Relaxed structures from a DFT study of WHBr adsorbed on W(110)

They can include metastable forms and reference structures, such as a clean host or a free molecule. Learned potentials proposed many of the starting structures, and made any amorphous part.

A slab (BrHW65), relaxed in rev-vdW-DF2 with the first 32 atoms held:
67
Lattice="10.9878 0 0 -3.6626 10.3594 0 0 0 25" pbc="T T F"
W 0 0 6
W 2.747 0 6
W 5.494 0 6
W 8.241 0 6
W -0.916 2.59 6
W 1.831 2.59 6
W 4.578 2.59 6
W 7.325 2.59 6
W -1.831 5.18 6
W 0.916 5.18 6
W 3.663 5.18 6
W 6.41 5.18 6
W -2.747 7.769 6
W 0 7.769 6
W 2.747 7.769 6
W 5.494 7.769 6
W 0.916 1.295 8.243
W 3.663 1.295 8.243
W 6.41 1.295 8.243
W 9.156 1.295 8.243
W 0 3.885 8.243
W 2.747 3.885 8.243
W 5.494 3.885 8.243
W 8.241 3.885 8.243
W -0.916 6.475 8.243
W 1.831 6.475 8.243
W 4.578 6.475 8.243
W 7.325 6.475 8.243
W -1.831 9.064 8.243
W 0.916 9.064 8.243
W 3.663 9.064 8.243
W 6.41 9.064 8.243
W 2.739 0.004 10.491
W 8.233 0.004 10.495
W 10.974 0.01 10.494
W 1.832 2.589 10.489
W 4.58 2.581 10.494
W 7.325 2.59 10.482
W 10.066 2.596 10.495
W -1.815 5.204 10.455
W 0.923 5.175 10.494
W 3.675 5.17 10.497
W 6.418 5.181 10.494
W 0 7.77 10.497
W 2.754 7.764 10.494
W 5.495 7.769 10.49
W 8.235 7.776 10.491
W 1.813 10.336 10.455
W -0.917 6.476 12.636
W 0.914 9.065 12.636
W 0.91 1.301 12.65
W 3.643 1.297 12.657
W 6.395 1.27 12.67
W 0.023 3.895 12.652
W 2.76 3.888 12.664
W 8.258 3.906 12.671
W 1.832 6.474 12.666
W 4.58 6.461 12.664
W 7.317 6.492 12.657
W 3.661 9.039 12.652
W -1.837 9.069 12.658
W 6.402 9.068 12.65
W 9.156 1.295 12.776
W 5.476 3.898 12.783
W 7.285 2.618 14.583
H 5.791 3.675 14.642
Br 9.205 1.258 15.525

A slab (BrHW65), relaxed in rev-vdW-DF2 with the first 32 atoms held:
67
Lattice="10.9878 0 0 -3.6626 10.3594 0 0 0 25" pbc="T T F"
W 0 0 6
W 2.747 0 6
W 5.494 0 6
W 8.241 0 6
W -0.916 2.59 6
W 1.831 2.59 6
W 4.578 2.59 6
W 7.325 2.59 6
W -1.831 5.18 6
W 0.916 5.18 6
W 3.663 5.18 6
W 6.41 5.18 6
W -2.747 7.769 6
W 0 7.769 6
W 2.747 7.769 6
W 5.494 7.769 6
W 0.916 1.295 8.243
W 3.663 1.295 8.243
W 6.41 1.295 8.243
W 9.156 1.295 8.243
W 0 3.885 8.243
W 2.747 3.885 8.243
W 5.494 3.885 8.243
W 8.241 3.885 8.243
W -0.916 6.475 8.243
W 1.831 6.475 8.243
W 4.578 6.475 8.243
W 7.325 6.475 8.243
W -1.831 9.064 8.243
W 0.916 9.064 8.243
W 3.663 9.064 8.243
W 6.41 9.064 8.243
W 0.934 5.21 10.449
W 2.732 0.009 10.496
W 5.485 0.004 10.499
W 10.979 0 10.494
W 1.829 2.593 10.495
W 4.573 2.589 10.489
W 7.32 2.571 10.485
W 10.059 2.583 10.479
W -1.821 5.189 10.496
W 3.669 5.179 10.485
W 6.417 5.178 10.493
W -2.743 7.764 10.499
W 0.001 7.781 10.487
W 2.752 7.774 10.498
W 5.507 7.758 10.495
W 4.569 10.34 10.474
W 0.053 3.901 12.633
W 1.831 6.47 12.632
W 6.425 9.034 12.648
W 3.666 9.065 12.641
W 0.913 1.299 12.745
W 3.632 1.294 12.667
W 6.398 1.296 12.658
W 9.149 1.307 12.731
W 2.772 3.884 12.67
W 5.466 3.874 12.655
W 8.199 3.864 12.722
W -0.897 6.49 12.686
W 4.58 6.46 12.661
W 7.287 6.472 12.705
W -1.844 9.089 12.652
W 0.912 9.07 12.655
H 10.447 1.186 14.263
W 9.817 2.944 14.538
Br 8.692 5.586 14.972

A slab (BrHW65), relaxed in rev-vdW-DF2 with the first 32 atoms held:
67
Lattice="10.9878 0 0 -3.6626 10.3594 0 0 0 25" pbc="T T F"
W 0 0 6
W 2.747 0 6
W 5.494 0 6
W 8.241 0 6
W -0.916 2.59 6
W 1.831 2.59 6
W 4.578 2.59 6
W 7.325 2.59 6
W -1.831 5.18 6
W 0.916 5.18 6
W 3.663 5.18 6
W 6.41 5.18 6
W -2.747 7.769 6
W 0 7.769 6
W 2.747 7.769 6
W 5.494 7.769 6
W 0.916 1.295 8.243
W 3.663 1.295 8.243
W 6.41 1.295 8.243
W 9.156 1.295 8.243
W 0 3.885 8.243
W 2.747 3.885 8.243
W 5.494 3.885 8.243
W 8.241 3.885 8.243
W -0.916 6.475 8.243
W 1.831 6.475 8.243
W 4.578 6.475 8.243
W 7.325 6.475 8.243
W -1.831 9.064 8.243
W 0.916 9.064 8.243
W 3.663 9.064 8.243
W 6.41 9.064 8.243
W 5.479 0.01 10.495
W 8.23 0.003 10.491
W 1.84 2.59 10.484
W 4.581 2.602 10.489
W 7.326 2.59 10.489
W 10.071 2.582 10.493
W -1.817 5.17 10.495
W 0.923 5.181 10.494
W 3.677 5.2 10.469
W 6.421 5.176 10.494
W -2.739 7.76 10.494
W -0.001 7.769 10.487
W 2.741 7.779 10.49
W 5.493 7.767 10.496
W 7.304 10.335 10.455
W -0.926 10.352 10.489
W 1.828 6.517 12.646
W 4.585 6.483 12.639
W 6.408 9.063 12.636
W 0.874 1.249 12.658
W 6.404 1.296 12.664
W 9.125 1.295 12.665
W 0.023 3.854 12.738
W 2.794 3.917 12.69
W 5.52 3.879 12.661
W 8.268 3.885 12.661
W -0.904 6.459 12.66
W 7.333 6.469 12.658
W -1.817 9.039 12.658
W 0.91 9.085 12.661
W 3.659 9.07 12.659
W 3.632 1.322 12.764
H 1.486 4.15 14.144
W 1.995 2.373 14.591
Br 2.432 1.38 16.763

A slab (BrHW65), relaxed in rev-vdW-DF2 with the first 32 atoms held:
67
Lattice="10.9878 0 0 -3.6626 10.3594 0 0 0 25" pbc="T T F"
W 0 0 6
W 2.747 0 6
W 5.494 0 6
W 8.241 0 6
W -0.916 2.59 6
W 1.831 2.59 6
W 4.578 2.59 6
W 7.325 2.59 6
W -1.831 5.18 6
W 0.916 5.18 6
W 3.663 5.18 6
W 6.41 5.18 6
W -2.747 7.769 6
W 0 7.769 6
W 2.747 7.769 6
W 5.494 7.769 6
W 0.916 1.295 8.243
W 3.663 1.295 8.243
W 6.41 1.295 8.243
W 9.156 1.295 8.243
W 0 3.885 8.243
W 2.747 3.885 8.243
W 5.494 3.885 8.243
W 8.241 3.885 8.243
W -0.916 6.475 8.243
W 1.831 6.475 8.243
W 4.578 6.475 8.243
W 7.325 6.475 8.243
W -1.831 9.064 8.243
W 0.916 9.064 8.243
W 3.663 9.064 8.243
W 6.41 9.064 8.243
W -1.809 5.207 10.449
W 2.732 0.009 10.495
W 10.984 0.007 10.493
W -0.91 2.603 10.495
W 1.824 2.592 10.499
W 4.581 2.582 10.494
W 7.323 2.575 10.478
W 0.927 5.185 10.487
W 3.676 5.169 10.496
W 6.413 5.179 10.495
W -2.75 7.776 10.485
W 0.002 7.776 10.498
W 2.754 7.763 10.499
W 5.495 7.764 10.489
W 1.816 10.345 10.474
W 4.562 10.348 10.485
W 3.629 1.299 12.647
W 8.239 3.941 12.632
W -0.92 6.473 12.632
W 0.916 9.068 12.641
W 9.151 1.25 12.723
W 0.926 1.258 12.704
W 6.424 1.292 12.731
W 0.008 3.907 12.686
W 2.775 3.881 12.652
W 5.5 3.883 12.746
W 4.588 6.445 12.667
W 1.839 6.473 12.655
W 7.316 6.498 12.67
W 6.409 9.035 12.655
W -1.846 9.061 12.661
W 3.668 9.054 12.658
H 5.876 2.473 14.264
W 7.743 2.469 14.537
Br -0.379 2.287 14.973

A slab (BrHW65), relaxed in rev-vdW-DF2 with the first 32 atoms held:
67
Lattice="10.9878 0 0 -3.6626 10.3594 0 0 0 25" pbc="T T F"
W 0 0 6
W 2.747 0 6
W 5.494 0 6
W 8.241 0 6
W -0.916 2.59 6
W 1.831 2.59 6
W 4.578 2.59 6
W 7.325 2.59 6
W -1.831 5.18 6
W 0.916 5.18 6
W 3.663 5.18 6
W 6.41 5.18 6
W -2.747 7.769 6
W 0 7.769 6
W 2.747 7.769 6
W 5.494 7.769 6
W 0.916 1.295 8.243
W 3.663 1.295 8.243
W 6.41 1.295 8.243
W 9.156 1.295 8.243
W 0 3.885 8.243
W 2.747 3.885 8.243
W 5.494 3.885 8.243
W 8.241 3.885 8.243
W -0.916 6.475 8.243
W 1.831 6.475 8.243
W 4.578 6.475 8.243
W 7.325 6.475 8.243
W -1.831 9.064 8.243
W 0.916 9.064 8.243
W 3.663 9.064 8.243
W 6.41 9.064 8.243
W 2.754 0.004 10.493
W 5.51 0.029 10.454
W -0.908 2.58 10.494
W 1.832 2.588 10.489
W 4.572 2.599 10.492
W 7.328 2.592 10.496
W 0.905 5.172 10.489
W 3.649 5.19 10.495
W 6.399 5.182 10.49
W 9.142 5.159 10.47
W 0.002 7.761 10.484
W 2.75 7.782 10.489
W 5.494 7.77 10.487
W 8.242 7.761 10.494
W -3.648 10.349 10.495
W 4.59 10.355 10.494
W 6.41 1.296 12.636
W 8.235 3.875 12.639
W 7.284 6.464 12.645
W 0.924 1.268 12.661
W 3.652 1.325 12.665
W 9.165 1.289 12.658
W 0.015 3.861 12.66
W 2.745 3.89 12.664
W 5.488 3.886 12.659
W -0.93 6.419 12.691
W 4.557 6.473 12.661
W -1.794 9.052 12.738
W 0.946 9.119 12.657
W 3.692 9.059 12.658
W 6.428 9.059 12.66
W 1.796 6.494 12.764
H -1.587 7.577 14.143
W 0.26 7.691 14.591
Br 1.339 7.615 16.764
